Relaxed point defects in Ba3La2Ti2Nb2O15 (P-3m1)

Each is one defect in a periodic cell, named by the atoms that it adds and removes. Nearby atoms may have rearranged, and its site needn't be the most stable one. Unless it was free, the lattice is the bulk crystal's, which may come from another functional.

La in place of one O atom (Ba9La7Nb6O44Ti6, charge +3), loosely relaxed in r2SCAN:
72
Lattice="8.4996 4.9073 0 0 9.8145 0 0 0 11.5863" pbc="T T T"
O 4.131 2.504 0.04
Ba 2.837 4.94 0.002
O 7.05 7.37 0.038
O 8.486 9.836 0.027
Ba 8.476 14.702 0.003
O 5.627 5 0.078
O 1.313 7.361 0.072
Ba 5.666 9.815 0.088
O 2.747 9.904 0.052
Ti 0.005 3.267 1.138
Ti 5.66 3.292 1.098
Ti 2.813 8.177 1.097
O 0.047 1.648 2.229
O 1.45 4.01 2.226
O 4.351 4.132 2.229
O 2.925 6.576 2.191
O 1.45 8.922 2.226
O 4.177 9.014 2.189
O 7.158 8.988 2.228
O 5.55 11.506 2.189
O 7.122 13.76 2.19
La 2.817 1.651 2.4
La 5.736 6.421 2.487
La 0.145 6.544 2.488
Nb 5.674 9.814 3.29
Nb 2.915 4.888 3.562
Nb 0.061 9.753 3.56
O 5.674 8.005 4.288
O 7.219 10.751 4.286
O 2.913 3.168 4.379
O 1.433 5.726 4.382
O 7.078 5.687 4.377
O 1.539 10.629 4.382
O 4.336 5.703 4.461
O 0.091 8.117 4.459
O 4.365 10.557 4.582
Ba 0.246 3.129 4.711
Ba 2.864 8.156 4.865
Ba 5.7 13.078 4.865
La 6.122 9.563 5.933
Ba 5.54 6.346 6.736
Ba 0.11 6.757 6.737
Ba 2.894 11.416 6.743
O 4.174 4.014 7.142
O 1.447 9.102 7.143
O 7.024 4.098 7.172
O 1.112 4.201 7.192
O 2.802 6.596 7.174
O 8.257 6.752 7.197
O 4.327 8.929 7.336
O 5.762 11.428 7.34
Nb 2.697 4.872 7.996
Nb 8.466 5.042 8
Nb 5.598 9.855 8.607
La 5.641 3.479 9.111
La 2.646 8.095 9.114
O 6.061 8.039 9.227
O 7.408 10.356 9.218
O 1.353 0.914 9.35
O 2.705 3.281 9.344
O 4.366 5.671 9.293
O 0.097 8.106 9.292
La 0.081 3.227 9.385
O 7.032 5.55 9.435
O 1.549 5.864 9.432
O 4.126 10.713 9.428
Ti 5.645 6.508 10.469
Ti 0.017 6.579 10.47
Ti 2.752 1.685 10.553
O 4.152 7.5 11.322
O 6.914 12.275 11.325
O 1.334 2.499 11.545

La in place of one O atom (Ba9La7Nb6O44Ti6, charge +5), loosely relaxed in r2SCAN:
72
Lattice="8.4996 4.9073 0 0 9.8145 0 0 0 11.5863" pbc="T T T"
O 4.069 2.493 0.116
O 7.003 7.389 0.054
Ba 5.648 9.828 0.095
O 8.445 9.886 0.061
O 2.717 9.97 0.149
Ti 5.656 3.363 1.083
Ti 2.751 8.147 1.082
Ti 8.445 8.212 1.156
O 0.057 1.657 2.213
La 2.728 1.708 2.221
O 1.44 4.015 2.216
O 4.368 4.22 2.184
O 2.861 6.584 2.164
O 1.366 8.832 2.183
O 7.068 13.837 2.168
O 4.174 9.001 2.263
O 7.109 9.004 2.251
O 5.575 11.514 2.256
La 5.82 6.44 2.518
La 0.173 6.464 2.519
Nb 5.576 9.868 3.299
Nb 0.085 9.705 3.549
Nb 2.971 4.892 3.552
O 3.018 3.149 4.315
O 1.618 10.543 4.307
O 1.477 5.7 4.386
O 7.133 5.68 4.382
O 4.373 5.78 4.416
O 0.028 8.053 4.423
O 5.829 8.111 4.407
O 7.215 10.556 4.404
Ba 0.394 3.042 4.617
O 4.568 10.448 4.768
Ba 2.92 8.151 4.895
Ba 5.738 13.032 4.894
La 6.552 9.318 6.057
Ba 5.501 6.28 6.739
Ba 0.148 6.83 6.742
Ba 2.928 11.396 6.668
O 4.153 3.975 7.153
O 7.029 4.098 7.208
O 1.065 4.209 7.158
O 2.802 6.588 7.207
O 8.225 6.788 7.168
O 4.475 8.939 7.248
O 1.472 9.144 7.158
O 5.819 11.293 7.265
Nb 2.661 4.837 7.975
Nb 8.477 5.09 7.983
Nb 5.463 9.925 8.58
La 5.683 3.57 9.176
La 2.59 8.007 9.179
O 5.993 8.112 9.219
O 7.297 10.377 9.226
O 4.334 5.7 9.292
O 0.064 8.114 9.288
O 1.345 0.926 9.365
La 0.026 3.261 9.4
O 2.704 3.269 9.35
O 7.03 5.646 9.409
O 1.457 5.8 9.404
O 4.107 10.676 9.523
Ti 5.614 6.567 10.446
Ti 8.454 11.485 10.446
Ti 2.677 1.728 10.561
O 4.122 7.541 11.306
O 6.868 12.295 11.308
O 1.277 2.542 11.529
Ba 8.45 4.899 11.574
Ba 2.817 4.956 11.574
O 5.611 4.969 11.568
O 1.349 7.391 11.55

La in place of one O atom (Ba9La7Nb6O44Ti6, charge +2, atomic moments summing to 0.6 μB), loosely relaxed in r2SCAN:
72
Lattice="8.4996 4.9073 0 0 9.8145 0 0 0 11.5863" pbc="T T T"
Ba 2.822 5.018 0.037
O 6.963 12.3 0.021
Ba 8.097 5.075 0.21
O 5.55 5.172 0.206
O 1.539 2.313 0.309
O 1.156 7.297 0.367
Ti 0.012 3.322 1.146
Ti 5.636 13.026 1.201
Ti 2.906 8.098 1.432
O 1.65 9.384 2.103
O 4.175 4.034 2.239
O 4.458 8.739 2.217
O 7.215 9.278 2.154
O 5.385 11.442 2.159
O 1.38 4.04 2.316
O 8.178 6.632 2.328
O 7.019 13.778 2.323
O 2.78 6.505 2.354
La 2.83 1.765 2.516
La 0.05 6.443 2.482
La 5.699 6.432 2.581
Nb 0.045 9.836 3.593
Nb 5.715 9.793 3.571
Nb 2.851 4.859 3.674
O 0.244 8.102 4.297
O 4.364 5.715 4.441
O 5.859 8.104 4.4
O 4.182 10.547 4.362
O 7.081 10.779 4.416
O 1.437 0.912 4.462
O 2.901 3.185 4.533
O 7.072 5.59 4.532
O 1.352 5.667 4.467
Ba 2.908 8.17 4.812
Ba 0.038 3.261 4.908
Ba 5.687 13.03 4.94
Ba 5.829 6.423 6.613
Ba 0.086 6.573 6.633
Ba 2.876 11.375 6.667
O 2.937 6.363 6.832
O 4.439 9.009 6.867
O 1.353 4.01 7.115
O 7.252 9.088 7.113
O 8.466 6.575 7.211
O 1.565 8.967 7.238
O 5.632 11.553 7.211
O 7.139 13.838 7.189
O 4.288 3.901 7.288
Nb 2.802 4.784 7.974
Nb 5.815 9.851 7.968
Nb 0.085 9.8 8.077
La 3.405 7.804 8.427
La 8.453 8.123 9.148
O 5.702 8.159 9.214
La 5.867 13.112 9.152
O 4.249 5.706 9.31
O 1.433 6.049 9.257
O 6.904 5.678 9.377
O 3.859 10.433 9.423
O 7.016 10.762 9.36
O 2.43 3.427 9.45
O 1.14 1.066 9.554
O 8.416 13.235 9.557
Ti 5.641 6.556 10.446
Ti 2.841 1.92 10.466
Ti 0.023 6.529 10.486
La 2.079 8.926 10.568
O 4.307 2.618 11.357
O 0.086 4.788 11.415
O 3.947 7.613 11.353
O 7.06 7.459 11.502
Ba 5.682 9.825 11.537

La in place of one O atom (Ba9La7Nb6O44Ti6, charge +4, atomic moments summing to 0.9 μB), loosely relaxed in r2SCAN:
72
Lattice="8.4996 4.9073 0 0 9.8145 0 0 0 11.5863" pbc="T T T"
O 5.626 4.988 0.035
O 1.314 7.378 0.032
O 8.478 9.852 0.036
O 4.102 2.5 0.084
O 7.02 7.379 0.064
Ba 5.637 9.829 0.064
O 2.755 9.93 0.099
Ti 5.661 3.351 1.072
Ti 2.761 8.144 1.07
Ti 8.453 8.206 1.135
O 0.017 1.661 2.241
La 2.703 1.704 2.236
O 1.448 3.999 2.229
O 4.37 4.199 2.2
O 2.852 6.581 2.179
O 1.426 8.918 2.195
O 4.204 8.965 2.224
O 7.132 9.051 2.226
O 5.523 11.506 2.225
O 7.105 13.77 2.174
La 5.797 6.44 2.506
La 0.164 6.479 2.508
Nb 5.588 9.86 3.275
Nb 2.949 4.883 3.556
Nb 0.078 9.725 3.556
O 2.991 3.143 4.324
O 1.587 10.585 4.335
O 1.453 5.69 4.39
O 7.102 5.664 4.383
O 4.356 5.775 4.419
O 0.064 8.06 4.418
O 5.81 8.12 4.376
O 7.169 10.607 4.38
Ba 0.322 3.086 4.673
O 4.525 10.449 4.734
Ba 2.902 8.155 4.877
Ba 5.72 13.038 4.874
La 6.395 9.411 6.095
Ba 5.513 6.304 6.733
Ba 0.134 6.805 6.737
Ba 2.951 11.385 6.725
O 4.148 3.993 7.142
O 1.455 9.133 7.142
O 7.027 4.106 7.178
O 1.064 4.225 7.197
O 2.798 6.591 7.18
O 8.22 6.783 7.197
O 4.409 8.903 7.318
O 5.823 11.376 7.32
Nb 2.669 4.856 7.988
Nb 8.468 5.077 7.99
Nb 5.554 9.884 8.64
La 5.665 3.502 9.118
La 2.634 8.07 9.12
O 6.056 8.056 9.242
O 7.396 10.348 9.224
O 4.351 5.672 9.287
O 0.078 8.12 9.284
O 1.321 0.929 9.371
La 0.06 3.237 9.402
O 2.66 3.301 9.368
O 7.025 5.585 9.425
O 1.522 5.869 9.422
O 4.055 10.76 9.384
Ti 5.628 6.536 10.438
Ti 8.486 11.486 10.436
Ti 2.726 1.702 10.54
O 4.124 7.516 11.305
O 6.879 12.279 11.307
O 1.313 2.5 11.57
Ba 8.46 4.892 11.582
Ba 2.827 4.95 11.581

La in place of one Ba atom (Ba8La7Nb6O45Ti6, charge +1), loosely relaxed in r2SCAN:
72
Lattice="8.4996 4.9073 0 0 9.8145 0 0 0 11.5863" pbc="T T T"
O 1.425 2.122 0.134
O 4.334 7.14 0.127
O 7.166 12.044 0.137
Ti 5.668 3.284 1.125
Ti 2.814 8.219 1.125
Ti 8.491 8.187 1.123
O 8.168 6.511 2.142
O 1.541 9.294 2.076
O 7.273 13.691 2.136
O 1.534 3.827 2.202
O 4.473 4.355 2.155
O 2.49 6.6 2.205
O 4.317 8.797 2.243
O 7.253 9.177 2.189
O 5.407 11.511 2.24
La 2.829 1.661 2.42
La 5.653 6.599 2.427
La 8.457 11.469 2.428
Nb 2.809 4.936 3.547
Nb 8.474 4.935 3.537
Nb 5.643 9.84 3.582
O 1.394 0.99 4.338
O 3.014 3.247 4.369
O 1.312 5.61 4.436
O 6.971 5.62 4.417
O 4.21 5.902 4.365
O 0.172 8.143 4.352
O 5.819 8.147 4.401
O 7.063 10.789 4.389
O 4.147 10.542 4.452
Ba 5.653 3.283 4.923
Ba 2.816 8.195 4.927
Ba 8.483 8.189 4.917
Ba 2.816 1.645 6.646
Ba 8.478 11.464 6.649
Ba 5.651 6.553 6.655
O 2.995 6.567 7.142
O 4.13 9.086 7.147
O 5.8 11.482 7.117
O 0.163 1.671 7.159
O 4.194 3.913 7.236
O 1.293 4.201 7.165
O 6.957 4.187 7.186
O 7.046 8.839 7.218
O 1.375 8.82 7.262
Nb 2.798 4.926 8.023
Nb 8.464 4.927 8.035
Nb 5.627 9.835 7.991
La 5.63 3.269 9.158
La 2.807 8.198 9.162
La 8.446 8.203 9.156
O 1.532 6.019 9.345
O 4.32 10.873 9.315
O 2.472 3.21 9.412
O 4.426 5.497 9.389
O 7.26 5.981 9.393
O 5.385 8.125 9.379
O 7.223 10.494 9.351
O 1.508 10.372 9.469
O 8.149 13.131 9.489
Ti 5.66 6.551 10.446
Ti 2.811 11.433 10.446
Ti 8.47 11.468 10.446
O 4.267 2.573 11.533
O 0.188 4.794 11.489
O 6.005 4.793 11.482
O 7.116 7.437 11.521
O 1.383 7.581 11.515
O 3.049 9.713 11.494
Ba 2.835 4.913 11.578
La 8.49 4.919 11.579
Ba 5.684 9.806 11.578

La in place of one Ti atom (Ba9La7Nb6O45Ti5, charge -1), loosely relaxed in r2SCAN:
72
Lattice="8.4996 4.9073 0 0 9.8145 0 0 0 11.5863" pbc="T T T"
Ba 2.884 4.922 0.038
O 1.351 7.327 0.124
O 7.152 12.07 0.08
O 4.385 7.112 0.181
O 1.814 1.974 0.32
Ti 5.685 3.288 1.133
Ti 2.833 8.236 1.15
La 0.007 3.223 1.152
O 7.793 6.255 2.204
O 4.329 8.853 2.211
O 1.603 9.248 2.176
O 7.172 9.616 2.207
O 5.292 11.505 2.239
O 4.471 4.274 2.269
O 7.203 13.509 2.311
O 1.785 3.921 2.352
O 2.682 6.611 2.351
La 5.431 6.532 2.494
La 0.065 6.682 2.493
La 2.945 11.486 2.551
Nb 8.409 4.958 3.608
Nb 5.708 9.895 3.591
Nb 2.806 4.934 3.714
O 1.333 1.096 4.316
O 5.858 8.155 4.341
O 0.211 8.16 4.416
O 1.291 5.658 4.528
O 4.28 5.88 4.485
O 4.142 10.561 4.468
O 7.034 10.835 4.528
O 2.998 3.281 4.6
O 6.996 5.595 4.615
Ba 5.651 3.286 4.931
Ba 2.842 8.236 4.898
Ba 8.459 8.229 5.015
Ba 2.8 1.652 6.706
Ba 5.643 6.557 6.712
Ba 8.484 11.507 6.714
O 0.097 1.683 7.117
O 7.023 4.085 7.073
O 3.004 6.546 7.068
O 4.122 9.093 7.101
O 5.749 11.495 7.064
O 1.283 4.202 7.201
O 7.014 8.842 7.183
O 1.408 8.89 7.184
O 4.213 3.909 7.308
Nb 8.437 4.917 7.981
Nb 2.805 4.963 8.046
Nb 5.611 9.883 7.965
La 8.389 8.207 9.066
La 2.783 8.262 9.101
La 5.696 3.327 9.193
O 7.005 5.746 9.202
O 1.598 6.131 9.283
O 5.262 8.092 9.312
O 7.148 10.532 9.272
O 4.293 10.851 9.263
O 4.319 5.453 9.42
O 1.472 10.531 9.369
O 8.281 13.075 9.358
O 2.412 3.25 9.468
Ti 2.827 1.664 10.394
Ti 5.604 6.552 10.421
Ti 0.017 6.548 10.462
O 0.243 4.809 11.115
O 7.11 7.417 11.104
O 3.025 9.477 11.326
O 4.386 2.565 11.408
Ba 5.638 9.842 11.532
O 5.866 4.808 11.571
Ba 0.017 9.742 11.554

La in place of one Nb atom (Ba9La7Nb5O45Ti6, charge -2), loosely relaxed in r2SCAN:
72
Lattice="8.4996 4.9073 0 0 9.8145 0 0 0 11.5863" pbc="T T T"
Ba 0.001 0.002 0.026
Ba 2.833 4.906 0.023
O 5.826 4.922 0.014
O 4.238 7.202 0.015
O 1.328 7.479 0.024
O 1.38 2.296 0.06
Ti 2.818 8.19 1.144
Ti 8.496 8.161 1.143
Ti 5.682 13.09 1.146
O 8.038 6.683 2.146
O 1.759 9.324 2.139
O 7.198 13.448 2.134
O 1.513 3.842 2.239
O 4.423 4.305 2.227
O 2.557 6.591 2.234
O 4.388 8.741 2.188
O 7.234 9.247 2.182
O 5.379 11.467 2.194
La 2.867 1.709 2.526
La 0.033 6.478 2.531
La 5.585 6.538 2.523
Nb 5.665 9.807 3.538
Nb 2.829 4.909 3.607
La 8.498 4.917 3.802
O 1.642 1.313 4.402
O 6.542 5.662 4.397
O 0.288 7.749 4.412
O 5.756 8.172 4.449
O 4.201 10.556 4.44
O 3.199 3.306 4.473
O 1.266 5.412 4.476
O 4.041 6.036 4.46
O 7.043 10.698 4.452
Ba 2.859 8.247 4.932
Ba 8.421 8.184 4.928
Ba 5.709 13.006 4.932
Ba 2.844 1.689 6.679
Ba 0.037 6.502 6.687
Ba 5.608 6.523 6.674
O 0.123 1.658 7.09
O 6.992 4.179 7.103
O 1.382 8.868 7.129
O 4.223 3.939 7.227
O 1.308 4.178 7.199
O 2.97 6.586 7.196
O 7.014 8.785 7.204
O 4.107 9.154 7.18
O 5.877 11.487 7.189
Nb 8.49 4.91 7.997
Nb 5.657 9.811 8.022
Nb 2.825 4.91 8.058
La 8.483 8.124 9.173
La 2.78 8.218 9.177
La 5.715 13.107 9.181
O 7.161 5.929 9.305
O 7.297 10.337 9.345
O 1.547 10.472 9.315
O 4.392 10.961 9.34
O 8.277 13.054 9.321
O 2.495 3.257 9.401
O 4.422 5.46 9.391
O 1.563 6.012 9.384
O 5.293 8.145 9.353
Ti 5.646 6.559 10.478
Ti 8.488 11.425 10.481
Ti 2.855 11.457 10.477
O 7.103 7.543 11.381
O 2.994 9.707 11.378
O 6.933 12.168 11.397
O 4.15 2.552 11.574
O 0.15 4.942 11.574
Ba 5.667 9.811 11.572

La in place of one Nb atom (Ba9La7Nb5O45Ti6, charge -1, atomic moments summing to 0.9 μB), loosely relaxed in r2SCAN:
72
Lattice="8.4996 4.9073 0 0 9.8145 0 0 0 11.5863" pbc="T T T"
Ba 2.834 4.903 0.026
Ba 8.498 14.714 0.047
O 1.399 2.286 0.099
O 5.824 4.947 0.088
O 1.289 7.448 0.085
Ti 8.484 8.123 1.147
Ti 2.816 8.224 1.158
Ti 5.674 13.08 1.156
O 5.305 11.444 2.144
O 2.623 6.582 2.234
O 8.085 6.646 2.204
O 4.381 8.747 2.188
O 7.218 9.231 2.172
O 1.722 9.307 2.179
O 7.183 13.386 2.2
O 1.481 3.88 2.255
O 4.405 4.283 2.26
La 0.058 6.426 2.325
La 2.795 1.695 2.529
La 5.593 6.581 2.457
Nb 5.677 9.869 3.527
Nb 2.833 4.939 3.595
La 8.449 14.613 3.911
O 0.53 7.68 4.331
O 1.556 1.237 4.424
O 1.251 5.528 4.44
O 6.603 5.747 4.382
O 5.761 8.226 4.438
O 4.193 10.6 4.433
O 7.048 10.834 4.372
O 3.064 3.317 4.489
O 4.122 5.955 4.493
Ba 2.987 8.247 4.947
Ba 8.432 8.206 4.9
Ba 5.6 13.044 4.932
Ba 2.816 1.672 6.698
Ba 0.023 6.51 6.712
Ba 5.646 6.54 6.72
O 7.029 4.172 7.035
O 0.104 1.672 7.117
O 1.381 8.874 7.098
O 4.223 3.928 7.243
O 1.305 4.201 7.193
O 2.994 6.586 7.213
O 7.028 8.826 7.175
O 4.111 9.147 7.194
O 5.867 11.5 7.172
Nb 5.664 9.828 8.012
Nb 8.495 14.715 7.996
Nb 2.826 4.907 8.064
La 8.459 8.114 9.156
La 2.807 8.236 9.169
La 5.716 13.09 9.188
O 7.147 5.888 9.315
O 5.346 8.123 9.334
O 7.292 10.358 9.335
O 1.545 10.46 9.317
O 4.378 10.937 9.333
O 8.276 13.046 9.313
O 2.455 3.247 9.401
O 4.429 5.43 9.417
O 1.573 6.027 9.394
Ti 2.848 1.654 10.472
Ti 5.637 6.544 10.477
Ti 8.496 11.422 10.462
O 7.104 7.514 11.424
O 2.976 9.705 11.403
O 6.944 12.167 11.426
O 4.17 2.578 11.516
O 0.136 4.936 11.577
O 4.229 7.219 11.576
Ba 5.656 9.803 11.556

Ti in place of one O atom (Ba9La6Nb6O44Ti7, charge +2), loosely relaxed in r2SCAN:
72
Lattice="8.4996 4.9073 0 0 9.8145 0 0 0 11.5863" pbc="T T T"
Ba 2.851 4.89 -0.001
Ba 0.01 9.8 0
Ba 5.666 9.81 0
O 7.018 7.351 0.083
O 8.418 9.843 0.078
O 2.758 9.868 0.095
O 4.196 12.234 0.068
O 5.577 5.046 0.214
O 1.263 7.305 0.22
Ti 0.016 3.267 1.138
Ti 5.668 3.274 1.127
Ti 2.827 8.176 1.128
O 3.121 6.49 2.115
O 5.958 11.429 2.145
O 7.204 13.771 2.137
O 0.25 1.588 2.164
O 1.508 3.978 2.179
O 4.345 8.852 2.154
O 4.346 3.887 2.343
La 5.609 6.531 2.439
La 0.009 6.661 2.438
O 7.198 8.817 2.38
O 1.554 8.86 2.356
La 2.719 1.728 2.522
Nb 5.698 9.806 3.354
Nb 0.016 0.012 3.568
Nb 2.845 4.904 3.562
O 1.355 5.821 4.274
O 7.014 5.809 4.286
O 4.289 5.75 4.427
O 4.228 10.696 4.412
O 8.431 13.059 4.443
O 1.442 0.839 4.483
O 2.769 3.265 4.494
O 5.637 8.227 4.635
O 7.057 10.572 4.647
Ba 0.013 3.272 4.903
Ba 5.661 3.338 4.893
Ba 2.769 8.16 4.887
Ti 5.547 9.858 5.83
Ba 5.616 6.49 6.707
Ba 0.019 6.616 6.706
Ba 2.76 1.682 6.761
O 4.207 4.063 7.089
O 4.291 8.965 7.071
O 1.436 9.078 7.104
O 5.657 11.408 7.107
O 2.8 6.612 7.18
O 7.023 13.846 7.202
O 1.23 4.123 7.277
O 8.323 6.676 7.268
Nb 2.796 4.915 8.026
Nb 8.474 4.944 8.033
Nb 5.746 9.773 8.362
La 5.596 3.416 9.085
La 2.724 8.188 9.059
O 6.061 8.003 9.178
O 7.4 10.443 9.163
O 1.404 0.87 9.341
La 0.136 3.211 9.308
O 2.922 3.195 9.32
O 4.387 5.601 9.307
O 0.267 8.111 9.325
O 4.136 10.503 9.332
O 7.025 5.47 9.491
O 1.56 5.787 9.493
Ti 2.82 1.63 10.505
Ti 5.658 6.495 10.498
Ti 0.048 6.575 10.49
O 4.132 7.487 11.232
O 6.934 12.331 11.231
O 1.323 2.534 11.414

Ti in place of one O atom (Ba9La6Nb6O44Ti7, charge +4), loosely relaxed in r2SCAN:
72
Lattice="8.4996 4.9073 0 0 9.8145 0 0 0 11.5863" pbc="T T T"
Ba 2.838 4.906 0.002
O 7.031 7.356 0.03
O 8.424 9.834 0.039
O 5.585 5.008 0.124
O 1.278 7.32 0.141
Ba 5.679 9.796 0.09
O 2.758 9.862 0.102
O 4.152 2.412 0.153
Ti 5.652 3.288 1.144
Ti 2.803 8.179 1.137
Ti 0.014 3.259 1.158
O 3.058 6.5 2.126
O 7.164 13.825 2.137
O 0.25 1.594 2.16
O 1.496 3.981 2.179
O 4.285 8.844 2.184
O 5.964 11.481 2.18
O 4.367 3.989 2.339
O 1.49 8.827 2.335
O 7.192 8.794 2.336
La 2.719 1.733 2.493
La 5.583 6.475 2.461
La 0.032 6.682 2.466
Nb 5.703 9.793 3.246
Nb 0.011 0.012 3.568
Nb 2.834 4.912 3.572
O 1.344 5.813 4.298
O 7.012 5.812 4.293
O 4.269 5.771 4.441
O 4.218 10.698 4.45
O 8.415 13.06 4.443
O 2.782 3.251 4.467
O 1.452 10.642 4.464
O 5.653 8.228 4.613
O 7.075 10.55 4.621
Ba 0.036 3.251 4.833
Ba 5.667 3.361 4.878
Ba 2.76 8.146 4.881
Ti 5.503 9.914 5.59
Ba 2.713 1.706 6.737
Ba 5.603 6.441 6.704
Ba 0.058 6.646 6.704
O 4.564 8.953 7.045
O 5.852 11.201 7.05
O 4.221 3.985 7.138
O 2.85 6.601 7.2
O 8.338 6.685 7.248
O 1.5 9.076 7.154
O 7.042 13.839 7.206
O 1.213 4.132 7.263
Nb 2.793 4.89 8.02
Nb 8.489 4.949 8.019
Nb 5.623 9.833 8.457
O 6.019 8.056 9.144
O 7.355 10.396 9.139
La 5.645 3.522 9.169
La 2.612 8.05 9.177
La 0.104 3.211 9.347
O 4.395 5.625 9.302
O 0.189 8.097 9.318
O 1.474 10.664 9.347
O 2.902 3.199 9.358
O 4.271 10.593 9.446
O 7.063 5.547 9.453
O 1.545 5.797 9.459
Ti 5.653 6.515 10.511
Ti 0.005 6.558 10.51
Ti 2.754 1.673 10.562
O 6.916 12.298 11.243
O 4.148 7.484 11.254
O 1.319 2.522 11.434
Ba 8.492 14.704 11.585

Ti in place of one O atom (Ba9La6Nb6O44Ti7, charge +6), loosely relaxed in r2SCAN:
72
Lattice="8.4996 4.9073 0 0 9.8145 0 0 0 11.5863" pbc="T T T"
Ba 2.845 4.909 -0.001
Ba 5.694 9.799 0.033
O 5.584 4.988 0.101
O 1.329 7.36 0.097
O 7.031 7.375 0.052
O 2.781 9.899 0.145
O 8.423 9.887 0.123
O 4.17 2.41 0.16
Ti 0.082 3.222 1.118
Ti 5.661 3.305 1.086
Ti 2.797 8.169 1.08
O 0.269 1.599 2.136
O 3.023 6.536 2.127
O 7.128 13.849 2.131
O 1.517 3.95 2.157
O 4.321 8.924 2.248
O 5.952 11.412 2.238
O 4.383 4.011 2.319
O 1.491 8.828 2.31
La 5.582 6.348 2.382
La 0.126 6.711 2.369
O 7.205 8.775 2.391
La 2.734 1.706 2.472
Nb 5.796 9.733 3.159
Nb 0.008 0.007 3.565
Nb 2.831 4.894 3.573
O 1.302 5.767 4.261
O 7.02 5.851 4.263
O 4.264 5.788 4.412
O 1.466 10.63 4.441
O 8.4 13.045 4.407
O 2.808 3.236 4.456
O 4.272 10.661 4.51
O 5.617 8.36 4.694
O 6.931 10.505 4.707
Ba 2.747 8.127 4.849
Ba 0.04 3.24 4.858
Ba 5.672 3.365 4.852
Ti 5.409 9.956 5.698
Ba 5.596 6.437 6.684
Ba 0.056 6.644 6.678
Ba 2.666 1.721 6.756
O 4.221 3.997 7.147
O 4.539 8.965 7.088
O 5.844 11.196 7.092
O 2.835 6.606 7.202
O 1.485 9.066 7.157
O 7.028 13.837 7.204
O 1.21 4.13 7.272
O 8.336 6.68 7.265
Nb 2.788 4.897 8.01
Nb 8.474 4.934 8.009
Nb 5.628 9.825 8.502
La 5.625 3.528 9.166
O 6.023 8.049 9.152
La 2.6 8.054 9.16
O 7.349 10.39 9.184
La 0.109 3.193 9.316
O 4.38 5.665 9.313
O 0.158 8.089 9.321
O 2.926 3.2 9.366
O 1.488 10.649 9.359
O 7.053 5.555 9.463
O 1.522 5.786 9.471
O 4.268 10.586 9.47
Ti 2.766 1.669 10.537
Ti 0.012 6.548 10.479
Ti 5.666 6.522 10.476
O 4.172 7.508 11.314
O 6.925 12.296 11.307
O 1.306 2.547 11.399
Ba 8.499 14.704 11.579

Ti in place of one O atom (Ba9La6Nb6O44Ti7, charge +3, atomic moments summing to 0.6 μB), loosely relaxed in r2SCAN:
72
Lattice="8.4996 4.9073 0 0 9.8145 0 0 0 11.5863" pbc="T T T"
Ba 5.67 9.808 0.014
O 7.035 7.351 0.053
O 8.419 9.838 0.079
O 2.765 9.871 0.104
O 4.195 12.226 0.074
O 5.58 5.038 0.195
O 1.279 7.309 0.189
Ti 0.018 3.271 1.147
Ti 5.669 3.29 1.126
Ti 2.815 8.178 1.121
O 3.107 6.498 2.117
O 7.18 13.787 2.139
O 0.258 1.589 2.16
O 1.496 3.985 2.181
O 4.321 8.867 2.19
O 5.952 11.436 2.178
O 4.343 3.9 2.332
O 1.53 8.841 2.345
La 5.608 6.515 2.435
La 0.028 6.673 2.436
O 7.179 8.796 2.365
La 2.73 1.73 2.524
Nb 5.703 9.8 3.334
Nb 0.017 0.012 3.569
Nb 2.845 4.91 3.563
O 1.356 5.82 4.279
O 7.02 5.816 4.284
O 4.292 5.759 4.42
O 8.422 13.057 4.436
O 2.778 3.261 4.482
O 1.454 10.645 4.474
O 4.245 10.681 4.473
O 5.658 8.228 4.64
O 7.075 10.55 4.65
Ba 0.041 3.254 4.883
Ba 5.662 3.341 4.886
Ba 2.771 8.16 4.89
Ti 5.585 9.854 5.776
Ba 5.604 6.458 6.706
Ba 0.037 6.646 6.71
Ba 2.761 1.681 6.75
O 4.209 4.048 7.1
O 4.333 8.94 7.071
O 1.451 9.079 7.124
O 5.697 11.392 7.096
O 2.801 6.604 7.19
O 7.034 13.852 7.2
O 1.217 4.125 7.268
O 8.316 6.688 7.265
Nb 2.786 4.901 8.021
Nb 8.478 4.958 8.028
Nb 5.672 9.794 8.346
La 5.606 3.437 9.094
La 2.688 8.144 9.088
O 6.051 8.022 9.161
O 7.35 10.434 9.175
O 1.427 0.864 9.346
La 0.108 3.231 9.327
O 2.928 3.189 9.325
O 4.381 5.621 9.309
O 0.238 8.097 9.324
O 4.186 10.508 9.361
O 7.028 5.482 9.48
O 1.535 5.769 9.481
Ti 2.792 1.656 10.527
Ti 5.66 6.508 10.485
Ti 0.024 6.571 10.481
O 4.147 7.495 11.246
O 6.932 12.323 11.252
O 1.334 2.536 11.421
Ba 2.851 4.9 11.585
Ba 0.006 9.8 11.585
